Relaxed surfaces of TmBiS3 (P213)

Miller indices refer to the conventional cell with roughly a = 8.0 Å. A slab's termination, or an adsorbate's site, needn't be the most stable one. Unless it was free, the lattice is the bulk crystal's, which may come from another functional.

A (110) slab (8 Bi, 24 S and 8 Tm atoms), relaxed in r2SCAN+rVV10 with the first 14 atoms held:
40
Lattice="8.009 0 0 0 11.3264 0 0 0 26.4275" pbc="T T F"
S 2.88 4.208 11.337
Tm 4.678 8.495 11.64
S 5.866 2.097 11.737
S 2.143 7.639 11.858
Tm 3.331 1.879 12.593
Bi 1.121 10.08 12.593
S 3.919 10.606 13.114
S 0.086 5.142 13.313
Bi 2.883 5.663 13.839
S 1.124 1.256 14.047
S 5.128 7.239 13.97
Bi 6.888 2.832 14.178
S 4.09 3.353 14.704
S 7.923 9.215 14.903
S 0.197 10.753 7.646
S 5.07 1.601 8.391
Bi 2.928 11.22 8.42
S 1.201 7.108 8.484
Bi 7.174 8.503 8.619
S 7.929 3.499 9.236
S 4.062 9.158 9.187
Tm 7.314 0.896 9.571
Bi 5.423 3.885 9.739
Tm 0.665 5.672 10.541
S 6.18 6.528 10.613
S 1.845 0.754 10.658
S 6.941 9.932 11.022
Tm 7.248 6.615 15.403
Bi 5.16 9.782 15.526
Tm 0.831 11.292 16.271
S 1.737 6.188 16.467
S 6.306 0.764 16.706
S 6.906 4.282 16.717
S 2.847 9.698 17.131
Tm 4.688 2.899 17.164
S 6.117 7.92 17.465
S 2.207 1.94 17.6
Tm 3.722 7.319 17.76
Bi 1.322 4.262 18.194
S 3.893 4.875 18.816

A (100) slab (8 Bi, 24 S and 8 Tm atoms), relaxed in r2SCAN+rVV10:
40
Lattice="8.009 0 0 0 8.009 0 0 0 31.1467" pbc="T T F"
S 7.906 6.705 8.37
S 1.456 3.556 8.478
S 5.257 4.636 8.671
Tm 0.721 1.102 8.899
Bi 5.429 7.196 8.938
S 2.859 0.482 10.002
S 6.745 2.031 10.153
Bi 3.425 3.333 10.209
Tm 7.569 4.617 10.243
S 5.845 6.669 11.411
S 1.968 5.15 11.535
Tm 3.359 7.384 12.345
Bi 6.74 1.189 12.773
S 4.177 1.851 12.862
S 7.008 3.91 13.149
S 1.14 7.787 13.698
Bi 1.189 5.063 14.36
S 4.076 5.937 14.512
Tm 4.891 3.41 14.922
S 6.354 1.21 15.556
S 2.35 2.794 15.59
Tm 0.887 0.595 16.225
S 0.072 6.077 16.635
Bi 5.193 6.95 16.786
S 5.144 4.226 17.449
S 3.004 0.094 17.998
S 0.173 2.154 18.285
Bi 2.736 2.815 18.374
Tm 7.364 4.629 18.802
S 5.972 6.864 19.612
S 1.84 5.345 19.736
Bi 7.429 0.671 20.938
Tm 3.565 7.397 20.904
S 2.741 1.974 20.994
S 6.863 3.523 21.145
Tm 4.725 2.903 22.248
Bi 1.425 4.817 22.209
S 1.252 7.378 22.476
S 5.46 0.449 22.669
S 3.902 5.309 22.776

A (100) slab (12 Bi, 36 S and 12 Tm atoms), relaxed in r2SCAN+rVV10:
60
Lattice="8.009 0 0 0 8.009 0 0 0 39.1557" pbc="T T F"
S 7.851 6.681 8.366
S 1.388 3.531 8.475
S 5.196 4.592 8.649
Tm 0.661 1.077 8.911
Bi 5.368 7.153 8.922
S 2.819 0.48 9.989
S 6.688 2.003 10.176
Bi 3.351 3.33 10.208
Tm 7.502 4.595 10.243
S 5.78 6.633 11.394
S 1.886 5.155 11.518
Tm 3.295 7.368 12.332
Bi 6.686 1.173 12.781
S 4.107 1.825 12.879
S 6.964 3.871 13.173
S 1.11 7.841 13.717
Bi 1.149 5.075 14.378
S 4.026 5.884 14.454
Tm 4.813 3.383 14.911
S 6.292 1.215 15.591
S 2.259 2.889 15.671
Tm 0.816 0.651 16.228
S 0.026 6.098 16.639
Bi 5.225 6.909 16.71
S 5.222 4.147 17.459
S 2.985 0.06 17.737
S 0.216 2.138 18.458
Bi 2.986 2.878 18.455
Tm 7.468 4.675 18.883
S 6.001 6.894 19.481
S 1.996 5.12 19.675
Tm 3.463 7.338 20.273
Bi 6.99 1.126 20.701
S 4.221 1.866 20.697
S 6.989 3.945 21.419
S 1.218 7.867 21.696
Bi 1.221 5.105 22.445
S 4.031 5.915 22.517
Tm 4.82 3.353 22.928
S 6.264 1.116 23.484
S 2.288 2.79 23.565
Tm 0.808 0.622 24.244
S 0.021 6.129 24.701
Bi 5.153 6.938 24.778
S 5.115 4.173 25.438
S 2.959 0.134 25.982
S 0.103 2.18 26.277
Bi 2.681 2.832 26.374
Tm 7.299 4.645 26.824
S 5.89 6.859 27.638
S 1.776 5.38 27.762
Bi 7.356 0.675 28.948
Tm 3.498 7.418 28.912
S 2.683 2.001 28.98
S 6.824 3.524 29.166
Tm 4.666 2.928 30.245
Bi 1.364 4.861 30.234
S 1.191 7.422 30.507
S 5.392 0.473 30.681
S 3.846 5.333 30.79

A (210) slab (12 Bi, 36 S and 12 Tm atoms), relaxed in r2SCAN+rVV10 with the first 22 atoms held:
60
Lattice="8.009 0 0 0 17.9086 0 0 0 25.4426" pbc="T T F"
Tm 3.331 17.005 10.629
Tm 7.335 9.858 11.232
S 7.923 12.489 11.559
S 6.885 7.251 11.686
S 2.143 4.793 11.754
Tm 4.678 5.674 11.817
S 1.124 15.954 11.812
S 1.862 9.38 11.974
Bi 5.126 12.823 12.22
S 0.086 1.964 12.344
Bi 6.888 17.407 12.434
Bi 2.883 2.292 13.008
S 4.09 17.736 13.098
Bi 1.121 6.877 13.223
S 5.866 10.319 13.469
S 5.128 3.746 13.63
Tm 0.674 14.026 13.625
S 6.147 14.906 13.688
S 2.88 12.449 13.756
S 3.919 7.21 13.884
Tm 3.331 9.841 14.211
Tm 7.335 2.695 14.813
S 3.36 12.762 7.209
S 7.452 14.548 7.839
S 8.007 1.485 8.103
S 2.473 16.368 8.213
S 1.073 5.33 8.391
Tm 5.467 13.022 8.602
Bi 5.48 2.04 8.66
S 0.134 9.161 8.779
Tm 0.064 16.835 8.908
Bi 7.139 6.748 8.965
Bi 1.918 13.871 8.959
S 4.003 7.056 9.633
Bi 2.846 9.237 9.556
S 5.743 17.631 9.806
Tm 0.737 3.294 9.969
S 5.129 10.905 10.083
S 6.125 3.972 10.174
S 2.955 1.721 10.266
S 4.373 14.545 10.337
S 0.369 5.155 15.106
S 6.959 0.07 15.177
S 2.121 15.728 15.269
S 1.125 8.794 15.359
Tm 4.741 16.406 15.473
S 1.739 2.068 15.637
S 8.007 12.644 15.809
Bi 6.851 10.463 15.886
Tm 4.068 2.864 16.534
Bi 5.922 5.829 16.483
Bi 3.135 12.951 16.478
S 4.139 10.538 16.663
Tm 1.462 6.677 16.841
Bi 1.475 17.659 16.783
S 5.077 14.37 17.052
S 6.477 3.331 17.23
S 4.002 0.306 17.339
S 3.448 5.151 17.603
S 7.365 6.937 18.234

A (111) slab (24 Bi, 72 S and 24 Tm atoms), relaxed in r2SCAN+rVV10 with the first 46 atoms held:
120
Lattice="11.3264 0 0 0 19.6179 0 0 0 29.172" pbc="T T F"
S 7.239 1.512 12.274
S 3.353 2.784 12.274
S 6.397 5.513 12.274
S 1.576 11.321 12.274
S 9.016 12.593 12.274
S 0.734 15.322 12.274
Bi 2.832 0.196 13.46
Bi 9.741 2.354 13.46
S 9.872 5.097 13.451
S 1.976 6.001 13.451
Bi 4.417 7.259 13.46
S 10.805 8.52 13.451
Bi 8.495 10.005 13.46
Bi 4.078 12.163 13.46
S 4.208 14.906 13.451
S 7.639 15.809 13.451
Bi 10.08 17.068 13.46
S 5.142 18.329 13.451
S 0.855 1.944 14.65
S 6.919 8.096 14.65
S 3.552 9.578 14.65
S 6.519 11.753 14.65
S 1.256 17.905 14.65
S 9.215 19.387 14.65
Tm 6.616 0.55 14.736
Tm 2.832 3.804 14.736
Tm 7.542 5.455 14.736
Tm 0.953 10.359 14.736
Tm 8.495 13.613 14.736
Tm 1.879 15.264 14.736
S 4.286 1.643 15.501
S 7.761 2.891 15.501
S 4.943 5.275 15.501
Bi 0 6.539 15.495
S 9.95 11.452 15.501
S 2.097 12.7 15.501
S 10.606 15.084 15.501
Bi 5.663 16.348 15.495
Tm 0 0 16.292
Tm 5.663 9.809 16.292
S 1.576 4.782 16.898
S 9.016 6.053 16.898
S 0.734 8.783 16.898
S 7.239 14.591 16.898
S 3.353 15.862 16.898
S 6.397 18.592 16.898
S 6.384 12.024 7.708
S 3.772 9.196 7.753
S 9.433 19.095 7.782
S 11.183 15.457 8.546
S 5.535 5.563 8.559
S 4.001 2.045 8.7
S 7.609 2.696 8.658
S 9.925 11.753 8.698
S 2.042 12.453 8.749
Bi 3.294 7.001 8.751
Bi 9.869 9.237 8.824
Bi 9 16.831 8.759
Bi 9.965 3.989 8.944
Bi 4.775 13.511 8.871
Bi 4.044 18.857 8.997
S 1.151 4.872 9.891
S 3.523 16.342 9.938
Tm 8.425 0.57 9.98
S 9.18 6.182 9.997
S 0.702 8.612 10.041
Tm 2.851 10.371 9.981
Tm 7.61 12.111 10.033
S 6.899 14.676 10.112
S 6.311 18.492 10.052
Tm 1.949 2.415 10.252
Tm 6.637 7.063 10.305
Tm 0.983 16.899 10.316
Bi 5.69 3.315 10.383
S 7.961 9.376 10.61
Bi 0.221 13.027 10.568
S 10.57 2.115 10.672
S 2.042 19.367 10.67
S 4.259 8.18 10.939
S 5.013 11.732 10.902
S 9.903 18.069 10.955
Tm 0.009 6.52 11.606
Tm 5.602 16.367 11.605
S 11.016 2.134 17.997
S 1.978 18.859 18.046
Bi 8.761 3.453 18.125
Bi 4.001 5.898 18.082
Bi 10.065 10.208 18.065
S 5.286 11.783 18.12
Bi 9.784 15.584 18.079
S 4.166 8.471 18.176
S 7.6 9.073 18.153
Bi 3.045 13.196 18.226
Bi 4.395 0.478 18.256
S 9.319 12.958 18.298
S 9.921 18.496 18.404
Tm 0.98 4.079 19.305
S 6.412 5.135 19.3
Tm 1.74 8.615 19.319
Tm 7.34 18.267 19.3
Tm 6.81 13.65 19.377
S 0.706 14.839 19.502
Tm 2.889 16.597 19.522
S 7.082 1.401 19.634
Tm 8.598 6.917 19.589
S 1.334 11.261 19.665
S 3.233 2.594 19.859
S 10.584 8.5 20.114
Bi 0.496 19.434 20.115
S 9.948 4.695 20.236
S 2.269 6.205 20.216
S 4.382 14.516 20.161
S 8.005 15.922 20.204
S 4.85 18.31 20.153
Tm 10.684 12.79 20.376
Tm 5.581 3.174 20.549
Bi 6.596 9.907 20.479
S 8.127 11.974 21.177
S 1.39 17.624 21.47
S 7.339 7.863 21.654

A (110) slab (8 Bi, 24 S and 8 Tm atoms), relaxed in r2SCAN+rVV10 with the first 16 atoms held:
40
Lattice="8.009 0 0 0 11.3264 0 0 0 28.0171" pbc="T T F"
S 5.866 2.097 11.737
S 2.143 7.639 11.858
Tm 3.331 1.879 12.593
Bi 1.121 10.08 12.593
S 3.919 10.606 13.114
S 0.086 5.142 13.313
Bi 2.883 5.663 13.839
S 1.124 1.256 14.047
S 5.128 7.239 13.97
Bi 6.888 2.832 14.178
S 4.09 3.353 14.704
S 7.923 9.215 14.903
Tm 7.335 6.616 15.424
Bi 5.126 9.741 15.424
S 6.147 0.855 16.159
S 1.862 6.397 16.28
S 7.663 11.115 7.623
Bi 7.047 8.847 8.5
S 1.066 7.437 8.635
S 7.841 3.558 9.25
Tm 7.718 0.961 9.867
Bi 5.323 4.008 9.924
S 2.073 0.533 10.637
Tm 0.615 5.713 10.585
S 5.995 6.385 10.565
S 6.768 9.928 10.984
S 2.856 4.244 11.406
Tm 4.653 8.423 11.776
Tm 0.649 0.072 16.241
S 6.861 4.251 16.611
S 2.764 9.893 17.033
Tm 4.62 2.781 17.432
S 6.078 7.962 17.381
S 1.99 2.11 17.452
Bi 1.318 4.486 18.093
Tm 3.713 7.534 18.15
S 3.837 4.937 18.767
S 5.071 1.057 19.382
Bi 3.042 10.974 19.517
S 3.659 8.707 20.394

A (320) slab (20 Bi, 60 S and 20 Tm atoms), relaxed in r2SCAN+rVV10 with the first 40 atoms held:
100
Lattice="8.009 0 0 0 28.8768 0 0 0 27.3251" pbc="T T F"
Tm 0.674 15.362 11.731
S 6.147 16.244 11.684
S 1.124 28.157 11.914
S 0.086 3.235 11.956
S 5.866 11.665 12.035
S 2.88 13.814 12.057
Tm 7.335 22.037 12.094
S 7.923 24.688 12.093
Bi 1.121 8.219 12.218
Bi 6.888 0.8 12.351
Bi 2.883 3.643 12.574
Bi 5.126 25.101 12.707
S 3.919 8.632 12.833
Tm 3.331 11.283 12.831
S 6.885 19.506 12.869
S 1.862 21.655 12.89
S 4.09 1.208 12.969
S 5.128 5.162 13.011
S 2.143 17.076 13.241
Tm 4.678 17.957 13.194
S 6.147 27.35 13.906
Tm 0.674 26.469 13.952
S 1.124 10.387 14.135
S 0.086 14.341 14.178
Tm 7.335 4.266 14.316
S 7.923 6.917 14.314
S 5.866 22.771 14.257
S 2.88 24.92 14.278
Bi 1.121 19.325 14.44
Bi 6.888 11.906 14.573
Bi 2.883 14.749 14.795
Bi 5.126 7.331 14.928
S 6.885 1.736 15.09
S 1.862 3.884 15.111
S 3.919 19.738 15.054
Tm 3.331 22.389 15.052
S 4.09 12.314 15.19
S 5.128 16.269 15.233
Tm 4.678 0.187 15.416
S 2.143 28.182 15.462
S 3.542 24.543 7.682
S 0.079 2.29 7.913
S 7.546 26.27 8.128
Bi 5.556 2.92 8.313
S 2.485 28.204 8.324
Tm 0.074 28.616 9.016
Tm 5.587 24.892 9.154
Bi 2.066 25.763 9.306
S 6.277 5.146 9.363
S 5.747 0.75 9.719
Tm 0.748 4.16 9.661
S 0.148 21.093 9.728
S 7.846 13.533 9.845
S 3.009 2.753 9.861
S 1.103 17.208 9.919
Bi 7.177 18.72 10.214
Tm 7.764 10.978 10.371
S 6.887 8.507 10.548
Bi 2.86 21.223 10.525
S 2.315 6.144 10.609
S 2.15 10.362 10.602
S 4.442 26.659 10.619
Tm 3.307 0.235 10.679
Bi 5.362 14.021 10.674
S 5.127 22.943 10.817
S 4.03 19.073 10.854
Tm 4.852 6.843 11.065
S 6.109 9.603 16.02
Tm 0.612 8.681 16.242
S 1.117 21.449 16.309
S 7.988 25.347 16.255
S 5.884 4.998 16.477
Tm 7.267 15.313 16.461
S 0.328 17.812 16.49
S 2.933 7.265 16.576
Bi 1.419 1.734 16.715
Bi 6.789 23.222 16.659
Bi 3.136 25.889 16.882
S 3.928 2.038 17.226
S 6.93 12.795 17.243
S 5.164 27.235 17.225
Tm 3.325 4.643 17.442
S 1.726 14.845 17.363
S 4.147 23.391 17.366
S 2.082 10.615 17.614
Tm 4.702 11.31 17.731
Bi 5.924 18.666 17.807
Tm 1.45 19.533 18.029
Tm 4.025 15.751 18.292
S 1.109 3.75 18.539
S 0.061 7.608 18.535
Bi 7.012 5.375 18.814
S 6.463 16.25 18.813
Bi 1.426 12.718 18.85
S 3.434 18.149 19.032
Bi 3.209 8.01 19.217
S 3.954 13.311 19.374
S 7.373 19.943 19.417
S 5.162 9.516 19.509
S 4.195 5.683 19.68

A (302) slab (20 Bi, 60 S and 20 Tm atoms), relaxed in r2SCAN+rVV10 with the first 40 atoms held:
100
Lattice="8.009 0 0 0 28.8768 0 0 0 27.361" pbc="T T F"
S 5.128 9.034 11.565
S 2.143 26.783 11.638
Bi 2.883 7.464 11.746
S 1.862 19.769 11.774
S 2.88 23.317 11.799
Bi 1.121 0.444 11.879
S 7.923 11.155 12.093
S 3.919 1.062 12.287
Bi 5.126 11.773 12.501
Bi 6.888 4.754 12.634
S 6.885 17.777 12.581
S 5.866 21.325 12.606
S 6.147 14.31 12.742
S 1.124 3.183 12.815
S 4.09 5.368 13.047
Tm 7.335 8.709 13.114
Tm 0.674 13.515 13.124
Tm 4.678 16.473 13.477
Tm 3.331 21.279 13.487
S 0.086 24.619 13.554
S 5.128 26.805 13.786
S 2.143 15.677 13.859
S 1.862 8.662 13.995
S 2.88 12.21 14.02
Bi 2.883 25.234 13.967
Bi 1.121 18.214 14.1
S 7.923 0.049 14.314
S 3.919 18.832 14.509
Bi 5.126 0.667 14.722
S 6.885 6.671 14.802
S 5.866 10.219 14.827
Bi 6.888 22.524 14.855
S 6.147 3.204 14.964
S 1.124 20.953 15.036
Tm 0.674 2.408 15.346
S 4.09 23.138 15.268
Tm 7.335 26.479 15.335
Tm 4.678 5.366 15.698
Tm 3.331 10.172 15.709
S 0.086 13.513 15.775
S 7.873 4.443 7.551
Bi 5.281 5.069 8.058
S 6.896 10.743 8.127
S 6.118 7.441 8.21
S 5.971 14.747 8.556
Tm 0.627 6.72 8.799
S 0.174 18.118 8.938
S 2.189 8.904 8.977
Tm 7.754 2.3 9.106
Tm 4.807 9.639 9.107
S 5.089 20.285 9.322
S 2.15 1.818 9.509
S 2.882 5.526 9.58
Bi 0.833 11.333 9.592
Bi 2.941 18.805 9.648
S 7.945 22.304 9.947
S 3.905 11.896 10.085
S 5.781 3.677 10.209
S 6.846 0.189 10.288
Tm 4.188 14.442 10.28
Bi 7.445 15.996 10.252
Bi 5.404 22.811 10.401
S 6.226 25.512 10.43
S 1.438 14.131 10.53
Tm 7.286 19.771 10.784
S 4.064 16.921 10.97
Tm 0.598 24.588 11.043
Tm 3.256 3.475 11.273
S 0.098 6.88 11.315
Tm 4.842 27.553 11.345
S 2.118 4.615 15.913
S 5.105 15.78 16.224
S 1.865 26.467 16.237
S 2.945 1.167 16.253
Bi 1.406 7.189 16.279
S 7.904 18.022 16.478
Bi 2.966 14.037 16.583
S 3.906 7.74 16.656
Bi 6.95 11.389 16.897
S 6.911 24.42 16.902
Bi 4.786 18.636 17.022
S 5.89 27.97 17.044
S 1.044 9.91 17.096
Tm 7.63 15.604 17.173
Tm 0.877 20.375 17.528
S 6.225 21.072 17.494
S 4.147 11.911 17.565
Tm 4.63 23.239 17.806
S 0.085 2.278 17.887
S 5.204 4.421 18.06
Tm 3.351 28.059 18.104
Bi 3.22 2.992 18.342
S 2.799 18.904 18.445
S 2.23 22.423 18.373
Bi 1.427 25.096 18.501
S 1.66 15.053 18.568
S 3.964 25.521 18.935
Bi 7.022 0.376 19.046
S 1.145 27.638 19.466
S 4.236 1.012 19.714

A (310) slab (20 Bi, 60 S and 20 Tm atoms), relaxed in r2SCAN+rVV10 with the first 40 atoms held:
100
Lattice="8.009 0 0 0 25.3266 0 0 0 28.7755" pbc="T T F"
S 5.128 17.256 11.892
Bi 1.121 20.413 11.931
Bi 6.888 5.623 12.64
S 3.919 20.65 12.633
S 2.143 10.96 12.715
S 5.866 23.786 12.661
S 0.086 8.076 12.899
Tm 4.678 11.823 12.902
Tm 7.335 16.048 12.914
S 6.885 13.403 12.996
S 2.88 0.527 13.247
Tm 0.674 2.107 13.34
S 4.09 5.854 13.343
Tm 3.331 23.208 13.328
S 6.147 2.969 13.527
Bi 2.883 8.307 13.603
S 1.862 15.47 13.582
S 7.923 18.606 13.61
Bi 5.126 18.843 14.312
S 5.128 9.658 14.424
S 1.124 22 14.351
Bi 1.121 12.815 14.464
S 2.143 3.362 15.248
S 3.919 13.052 15.165
S 5.866 16.188 15.194
Bi 6.888 23.351 15.173
S 0.086 0.478 15.432
Tm 4.678 4.225 15.435
Tm 7.335 8.45 15.447
S 6.885 5.805 15.528
S 2.88 18.255 15.78
Tm 3.331 15.61 15.861
Tm 0.674 19.835 15.873
S 4.09 23.583 15.876
Bi 2.883 0.709 16.136
S 1.862 7.872 16.114
S 7.923 11.008 16.143
S 6.147 20.698 16.06
Bi 5.126 11.245 16.845
S 1.124 14.402 16.884
S 3.616 1.756 6.861
S 7.535 3.469 7.606
S 2.582 5.235 8.275
S 4.311 21.042 8.258
Tm 5.64 1.899 8.38
Bi 3.368 23.225 8.499
Bi 2.075 2.691 8.632
S 8.002 8.238 8.59
Tm 0.108 5.599 8.982
S 5.561 24.672 9.141
Bi 5.483 8.662 9.273
S 1.093 11.988 9.467
S 5.798 6.193 10.143
Bi 7.13 13.322 10.234
S 2.186 18.696 10.234
S 4.364 3.048 10.283
S 0.108 15.696 10.398
S 6.965 21.043 10.443
Tm 4.629 19.522 10.48
Tm 7.45 23.561 10.641
Tm 0.744 9.767 10.689
Tm 3.309 5.539 10.83
S 2.944 8.127 10.755
S 2.108 23.197 10.83
S 7.891 0.959 11.037
S 6.134 10.342 11.021
S 4.063 13.525 11.007
Bi 2.849 15.769 11.157
S 0.936 4.397 11.358
Bi 5.314 1.042 11.899
Bi 1.31 5.29 16.876
S 4.94 1.935 17.417
Bi 6.853 15.889 17.619
S 3.887 5.373 17.738
S 0.058 18.133 17.768
S 2.129 21.316 17.755
Tm 7.313 0.793 17.946
S 6.112 8.461 17.946
S 6.948 23.531 18.021
Tm 3.445 8.097 18.135
Tm 4.749 21.892 18.087
S 2.961 10.615 18.332
Tm 0.625 12.136 18.295
S 4.112 15.962 18.377
S 0.359 3.284 18.493
S 6.191 12.962 18.541
Bi 3.125 18.337 18.542
S 1.793 0.139 18.632
S 5.098 19.67 19.309
Bi 1.478 22.996 19.502
S 1.557 6.986 19.635
Tm 4.113 0.732 19.793
Bi 6.079 3.64 20.143
S 3.997 23.421 20.186
Bi 7.372 8.433 20.276
Tm 1.635 4.433 20.396
S 6.587 1.097 20.501
S 0.307 10.616 20.517
S 3.53 2.863 21.17
S 7.621 4.576 21.914

A (310) slab (28 Bi, 84 S and 28 Tm atoms), relaxed in r2SCAN+rVV10 with the first 40 atoms held:
140
Lattice="8.009 0 0 0 25.3266 0 0 0 33.8408" pbc="T T F"
S 5.128 9.658 14.424
Bi 1.121 12.815 14.464
S 2.143 3.362 15.248
S 3.919 13.052 15.165
S 5.866 16.188 15.194
Bi 6.888 23.351 15.173
S 0.086 0.478 15.432
Tm 4.678 4.225 15.435
Tm 7.335 8.45 15.447
S 6.885 5.805 15.528
S 2.88 18.255 15.78
Tm 3.331 15.61 15.861
Tm 0.674 19.835 15.873
S 4.09 23.583 15.876
Bi 2.883 0.709 16.136
S 1.862 7.872 16.114
S 7.923 11.008 16.143
S 6.147 20.698 16.06
Bi 5.126 11.245 16.845
S 1.124 14.402 16.884
S 5.128 2.06 16.957
Bi 1.121 5.217 16.996
S 3.919 5.454 17.698
S 5.866 8.59 17.726
Bi 6.888 15.753 17.705
S 2.143 21.091 17.781
Tm 7.335 0.852 17.98
S 0.086 18.206 17.965
Tm 4.678 21.954 17.968
S 6.885 23.534 18.061
S 2.88 10.657 18.312
Tm 3.331 8.012 18.394
Tm 0.674 12.237 18.406
S 4.09 15.985 18.409
S 1.862 0.274 18.647
S 6.147 13.1 18.593
S 7.923 3.41 18.676
Bi 2.883 18.438 18.668
Bi 5.126 3.647 19.377
S 1.124 6.804 19.416
S 3.828 1.698 7.078
S 7.625 3.401 7.726
S 4.204 21.04 8.252
S 2.64 5.2 8.361
Bi 3.336 23.265 8.52
S 7.99 8.193 8.578
Tm 5.83 1.821 8.692
Bi 2.201 2.649 8.739
Tm 0.149 5.549 9.066
Bi 5.458 8.592 9.241
S 5.531 24.548 9.23
S 1.155 11.922 9.471
Bi 7.168 13.236 10.149
S 2.208 18.604 10.111
S 5.816 6.192 10.198
S 0.151 15.632 10.338
S 6.979 20.966 10.341
S 4.415 3.027 10.489
Tm 4.605 19.657 10.51
S 2.915 8.106 10.742
Tm 0.697 9.702 10.667
Tm 7.416 23.508 10.729
S 2.064 23.113 10.846
S 7.795 0.957 10.941
Tm 3.336 5.519 10.909
S 6.086 10.332 10.972
S 4.058 13.573 10.983
Bi 2.832 15.812 11.184
S 0.948 4.418 11.457
S 5.177 17.37 11.795
Bi 1.088 20.196 11.752
Bi 5.291 1.043 12.135
S 5.794 23.668 12.723
Bi 6.858 5.741 12.784
S 2.091 10.88 12.777
Tm 4.601 11.861 12.828
Tm 7.276 16.028 12.798
S 3.93 20.693 12.755
S 0.057 8.088 12.907
S 6.937 13.281 12.878
Tm 0.736 2.143 13.218
S 2.809 0.493 13.25
S 4.109 5.844 13.42
Tm 3.21 23.166 13.379
Bi 2.882 8.37 13.585
S 1.812 15.508 13.6
S 7.936 18.562 13.601
S 6.268 2.934 13.682
Bi 5.162 18.826 14.289
S 1.038 22.025 14.312
S 5.042 19.764 19.529
Bi 1.157 22.963 19.552
S 5.816 0.955 20.241
S 2.263 13.529 20.159
S 3.931 23.227 20.24
Bi 6.887 8.092 20.255
S 0.105 10.618 20.42
Tm 7.215 18.623 20.462
Tm 4.74 14.32 20.623
S 6.813 15.969 20.591
S 4.062 8.374 20.934
Tm 3.271 0.434 21.043
S 2.933 3.181 20.963
Tm 0.596 4.601 21.013
S 6.095 5.583 21.064
Bi 2.854 10.721 21.057
S 1.79 18.121 21.118
S 7.934 21.096 21.085
Bi 1.286 15.419 21.706
S 1.172 24.419 22.046
Bi 5.092 21.593 22.089
S 4.952 12.044 22.383
Bi 6.836 0.65 22.657
S 0.054 2.889 22.857
S 2.082 6.13 22.869
Tm 7.341 10.943 22.932
S 3.79 15.506 22.9
S 6.068 18.676 22.995
S 6.919 8.357 23.099
Tm 3.412 18.28 23.111
Tm 4.702 6.761 23.174
Tm 0.601 22.132 23.331
S 0.411 13.435 23.352
S 4.156 0.83 23.503
S 2.975 20.823 23.5
S 1.812 10.27 23.643
Bi 3.164 3.226 23.692
S 6.212 23.185 23.73
S 5.159 4.54 24.37
Bi 1.454 7.87 24.6
S 1.526 17.241 24.61
Tm 4.154 10.914 24.775
Bi 6.206 13.814 25.101
Tm 1.825 14.642 25.149
S 3.985 8.27 25.263
Bi 7.34 18.524 25.321
S 6.644 11.262 25.48
S 0.199 20.749 25.589
S 3.62 13.062 26.114
S 7.833 14.764 26.763

A (100) slab (8 Bi, 24 S and 8 Tm atoms), relaxed in r2SCAN+rVV10:
40
Lattice="8.009 0 0 0 8.009 0 0 0 31.0366" pbc="T T F"
Bi 1.585 3.023 7.813
S 7.08 3.347 8.173
S 1.456 0.651 8.62
S 5.67 7.115 9.089
S 2.082 4.907 9.573
Tm 7.531 5.43 9.799
Bi 6.748 1.289 10.178
Tm 3.258 7.505 10.251
S 4.24 1.97 10.467
S 0.837 7.333 11.575
S 7.081 3.843 11.757
S 4.03 5.717 12.336
Bi 1.334 4.872 12.789
Tm 4.77 3.066 12.861
S 6.132 0.803 13.278
S 2.279 2.423 13.488
Tm 0.636 0.401 14.065
Bi 5.098 6.672 14.595
S 7.986 5.938 14.843
S 5.117 3.826 15.421
S 2.892 7.83 15.616
S 0.023 1.934 16.194
Bi 2.911 2.668 16.441
Tm 7.373 4.406 16.972
S 5.73 6.427 17.549
S 1.877 4.808 17.759
Bi 6.675 0.867 18.248
Tm 3.239 7.07 18.175
S 3.979 1.712 18.701
S 0.928 7.848 19.279
S 7.172 3.328 19.462
S 3.769 5.975 20.569
Tm 4.751 3.5 20.785
Bi 1.261 5.294 20.859
Tm 0.478 1.425 21.238
S 5.927 0.903 21.463
S 2.339 3.111 21.948
S 6.553 4.655 22.417
S 0.929 7.352 22.864
Bi 6.424 7.028 23.223

A (100) slab (12 Bi, 36 S and 12 Tm atoms), relaxed in r2SCAN+rVV10:
60
Lattice="8.009 0 0 0 8.009 0 0 0 39.0456" pbc="T T F"
Bi 1.551 3.154 7.792
S 7.047 3.465 8.185
S 1.451 0.797 8.641
S 5.672 7.246 9.08
S 2.07 5.043 9.535
Tm 7.521 5.555 9.807
Bi 6.753 1.417 10.18
Tm 3.259 7.622 10.255
S 4.24 2.081 10.499
S 0.838 7.443 11.591
S 7.104 3.95 11.757
S 4.056 5.844 12.32
Bi 1.36 4.989 12.774
Tm 4.784 3.21 12.869
S 6.153 0.963 13.329
S 2.297 2.515 13.542
Tm 0.631 0.501 14.115
Bi 5.14 6.807 14.603
S 7.991 6.015 14.804
S 5.091 3.967 15.421
S 2.871 7.829 15.643
S 0.085 1.932 16.342
Bi 2.913 2.617 16.407
Tm 7.32 4.446 16.899
S 5.882 6.663 17.486
S 1.875 4.834 17.657
Tm 3.341 7.064 18.185
Bi 6.902 0.876 18.621
S 4.102 1.608 18.626
S 6.872 3.687 19.416
S 1.137 7.691 19.63
Bi 1.107 4.88 20.424
S 3.907 5.612 20.419
Tm 4.668 3.06 20.86
S 6.134 0.83 21.388
S 2.127 2.658 21.56
Tm 0.689 0.442 22.146
Bi 5.096 6.621 22.639
S 7.924 5.936 22.703
S 5.138 3.824 23.402
S 2.918 7.971 23.624
S 0.018 2.011 24.241
Bi 2.869 2.802 24.442
Tm 7.378 4.506 24.931
S 5.712 6.519 25.503
S 1.856 4.968 25.717
Tm 3.225 7.215 26.176
Bi 6.649 0.984 26.272
S 3.953 1.839 26.726
S 0.905 7.955 27.288
S 7.171 3.439 27.455
S 3.769 6.086 28.547
Tm 4.75 3.618 28.791
Bi 1.256 5.422 28.866
Tm 0.488 1.551 29.239
S 5.939 1.038 29.511
S 2.337 3.241 29.965
S 6.558 4.801 30.405
S 0.962 7.469 30.861
Bi 6.458 7.158 31.253
